Relaxed structures: P-3m1 CaO2H2(0001) on Fm-3m HfO2(111)

1 cell of CaO2H2(0001) on 1 of HfO2(111), with [2-1-10] along [10-1]; the film is strained by −0.3% and −0.3% in the plane and +0.3% along its normal. The learned potential PET-MAD placed the film on the substrate, for up to three pairs of terminations. DFT then relaxed up to 6 Å on each side of the interface, with the rest of the substrate held and the rest of the film rigid, and the same atoms of each slab alone.

The interface (4 Ca, 8 H, 7 Hf and 22 O atoms), relaxed in r2SCAN+rVV10:
41
Lattice="3.5624 0 0 -1.7812 3.0851 0 0 0 53.76" pbc="T T F"
O 0.002 2.056 7.309
Hf 1.778 3.079 8.108
O 1.782 1.027 8.84
O 1.781 3.083 10.242
Hf 1.775 1.026 10.984
O 0 2.055 11.711
O 1.781 1.028 13.179
Hf 0 2.057 13.906
O 0 0 14.633
O 0 2.057 16.088
Hf 0 0 16.815
O 1.781 1.028 17.542
O 0 0 18.996
Hf 1.781 1.028 19.723
O 0 2.057 20.451
O 1.781 1.022 21.925
Hf 0 2.048 22.656
O 1.782 3.075 23.399
O 0.001 2.038 24.803
Hf 0.001 0.004 25.539
O 1.782 0.992 26.286
H 1.783 1.84 27.764
O 1.784 2.485 28.495
Ca 1.784 0.323 29.67
O 0.003 1.354 30.817
H 0.004 1.323 31.78
H 1.788 2.312 32.342
O 1.788 2.313 33.306
Ca 1.788 0.257 34.46
O 0.006 1.285 35.614
H 0.006 1.285 36.581
H 1.788 2.313 37.081
O 1.788 2.313 38.048
Ca 1.788 0.257 39.202
O 0.006 1.285 40.357
H 0.004 1.285 41.318
H 1.788 2.303 41.898
O 1.793 2.306 42.859
Ca 1.793 0.249 44.014
O 0.01 1.277 45.151
H 0.015 1.275 46.109

The strained slab of P-3m1 CaO2H2(0001) alone (4 Ca, 8 H and 8 O atoms), relaxed in r2SCAN+rVV10:
20
Lattice="3.5624 0 0 -1.7812 3.0851 0 0 0 32" pbc="T T F"
H 1.806 2.107 6.735
O 1.805 2.109 7.693
Ca 1.805 0.052 8.833
O 0.023 1.081 9.979
H 0.025 1.078 10.943
H 1.805 2.098 11.511
O 1.802 2.097 12.474
Ca 1.803 0.041 13.628
O 0.021 1.069 14.783
H 0.021 1.069 15.75
H 1.803 2.098 16.249
O 1.802 2.097 17.216
Ca 1.803 0.041 18.371
O 0.021 1.069 19.525
H 0.019 1.069 20.486
H 1.802 2.087 21.066
O 1.808 2.09 22.028
Ca 1.807 0.033 23.183
O 0.025 1.061 24.32
H 0.03 1.059 25.277
